Relaxed structures: Im-3m W(110) on P6/mmm SrPd5(10-10)

10 cells of W(110) on 3 of SrPd5(10-10), with [1-10] along [0001]; the film is strained by +2.3% and −1.7% in the plane and +0.0% along its normal. The learned potential PET-MAD placed the film on the substrate, for up to three pairs of terminations. DFT then relaxed up to 6 Å on each side of the interface, with the rest of the substrate held and the rest of the film rigid, and the same atoms of each slab alone.

The interface (Pd45Sr9W60), relaxed in r2SCAN+rVV10:
114
Lattice="4.3904 0 0 0 16.1621 0 0 0 38.4" pbc="T T F"
Pd 2.195 -0.001 6.662
Pd 2.195 5.386 6.662
Pd 2.195 10.773 6.662
Sr 0.002 2.695 6.807
Sr 0.002 8.082 6.807
Sr 0.002 13.469 6.807
Pd 0.001 -0.001 8.214
Pd 0.001 5.387 8.214
Pd 0.001 10.774 8.214
Pd 2.196 1.347 8.989
Pd 2.197 4.037 8.988
Pd 2.196 6.734 8.989
Pd 2.197 9.425 8.988
Pd 2.196 12.121 8.989
Pd 2.197 14.812 8.988
Pd 0.001 2.694 9.803
Pd 0.001 8.081 9.803
Pd 0.001 13.469 9.803
Sr 0.003 0.002 11.327
Pd 2.194 2.692 11.32
Sr 0.003 5.389 11.327
Pd 2.194 8.079 11.32
Sr 0.003 10.776 11.327
Pd 2.194 13.466 11.32
Pd 0 2.694 12.863
Pd 0 8.081 12.863
Pd 0 13.468 12.863
Pd 2.195 1.347 13.64
Pd 2.195 4.041 13.64
Pd 2.195 6.734 13.64
Pd 2.195 9.428 13.64
Pd 2.195 12.122 13.64
Pd 2.195 14.815 13.64
Pd 0.003 5.417 14.436
Pd 0 10.776 14.394
Pd 0.002 16.134 14.436
Sr 0.003 2.695 15.782
Sr 4.38 8.16 15.819
Sr 0.001 13.392 15.822
Pd 2.202 0.03 16.007
Pd 2.205 5.352 16.007
Pd 2.191 10.779 16.128
Pd 0.012 0.065 17.532
Pd 0.019 5.329 17.538
Pd 2.025 6.626 18.418
Pd 4.071 10.78 18.381
Pd 2.011 14.939 18.433
Pd 2.422 1.337 18.491
Pd 2.424 4.065 18.5
Pd 1.891 9.382 18.489
Pd 1.885 12.176 18.493
Pd 0.282 2.698 18.699
Pd 4.133 7.92 18.677
Pd 4.12 13.641 18.681
W 3.345 5.921 20.622
W 3.347 15.613 20.629
W 1.074 1.02 20.702
W 1.073 4.35 20.71
W 1.158 10.766 20.706
W 3.234 2.685 20.783
W 1.197 7.556 20.777
W 3.346 9.208 20.762
W 3.349 12.323 20.759
W 1.198 13.971 20.779
W 3.307 1.057 22.913
W 1.094 2.685 22.913
W 3.307 4.314 22.914
W 1.137 5.922 22.908
W 3.351 7.533 22.924
W 1.152 9.155 22.948
W 1.153 12.376 22.948
W 3.352 14 22.924
W 1.138 15.611 22.908
W 3.351 10.766 22.956
W 1.129 1.07 25.147
W 1.129 4.3 25.148
W 3.331 5.914 25.147
W 3.331 15.618 25.147
W 3.319 2.685 25.151
W 1.144 7.527 25.161
W 3.341 9.145 25.165
W 1.147 10.766 25.166
W 3.342 12.387 25.165
W 1.145 14.005 25.161
W 3.334 1.069 27.391
W 1.139 2.685 27.391
W 3.334 4.301 27.391
W 1.139 5.918 27.391
W 3.334 7.534 27.391
W 1.139 9.15 27.391
W 3.334 10.766 27.391
W 1.139 12.382 27.391
W 3.334 13.999 27.391
W 1.139 15.615 27.391
W 1.139 1.067 29.616
W 3.334 2.683 29.616
W 1.139 4.3 29.616
W 3.334 5.916 29.616
W 1.139 7.532 29.616
W 3.334 9.148 29.616
W 1.139 10.765 29.616
W 3.334 12.381 29.616
W 1.139 13.997 29.616
W 3.334 15.613 29.616
W 3.332 1.067 31.764
W 1.137 2.683 31.764
W 3.332 4.3 31.764
W 1.137 5.916 31.764
W 3.332 7.532 31.764
W 1.137 9.148 31.764
W 3.332 10.765 31.764
W 1.137 12.381 31.764
W 3.332 13.997 31.764
W 1.137 15.613 31.764

The strained slab of Im-3m W(110) alone (W60), relaxed in r2SCAN+rVV10:
60
Lattice="4.3904 0 0 0 16.1621 0 0 0 24" pbc="T T F"
W 1.146 1.068 6.482
W 3.34 2.684 6.482
W 1.146 4.3 6.482
W 3.34 5.917 6.482
W 1.145 7.533 6.482
W 3.341 9.149 6.482
W 1.145 10.765 6.482
W 3.341 12.382 6.482
W 1.145 13.998 6.482
W 3.341 15.614 6.482
W 3.34 1.07 8.648
W 1.145 2.686 8.647
W 3.34 4.302 8.647
W 1.145 5.918 8.647
W 3.34 7.535 8.648
W 1.145 9.151 8.647
W 3.34 10.767 8.647
W 1.145 12.383 8.647
W 3.34 13.999 8.647
W 1.145 15.616 8.647
W 1.145 1.07 10.884
W 3.34 2.686 10.884
W 1.145 4.302 10.884
W 3.34 5.918 10.884
W 1.145 7.535 10.884
W 3.34 9.151 10.884
W 1.145 10.767 10.884
W 3.341 12.383 10.884
W 1.145 13.999 10.884
W 3.341 15.616 10.884
W 3.341 1.071 13.118
W 1.145 2.687 13.118
W 3.341 4.303 13.118
W 1.145 5.919 13.118
W 3.341 7.536 13.118
W 1.145 9.152 13.118
W 3.341 10.768 13.118
W 1.145 12.384 13.118
W 3.341 14 13.118
W 1.145 15.617 13.118
W 1.145 1.069 15.343
W 3.341 2.685 15.343
W 1.145 4.301 15.343
W 3.341 5.918 15.343
W 1.145 7.534 15.343
W 3.341 9.15 15.343
W 1.145 10.766 15.343
W 3.341 12.383 15.343
W 1.145 13.999 15.343
W 3.341 15.615 15.343
W 3.339 1.069 17.492
W 1.144 2.685 17.492
W 3.339 4.301 17.492
W 1.144 5.918 17.492
W 3.339 7.534 17.492
W 1.144 9.15 17.492
W 3.339 10.766 17.492
W 1.144 12.383 17.492
W 3.339 13.999 17.492
W 1.144 15.615 17.492
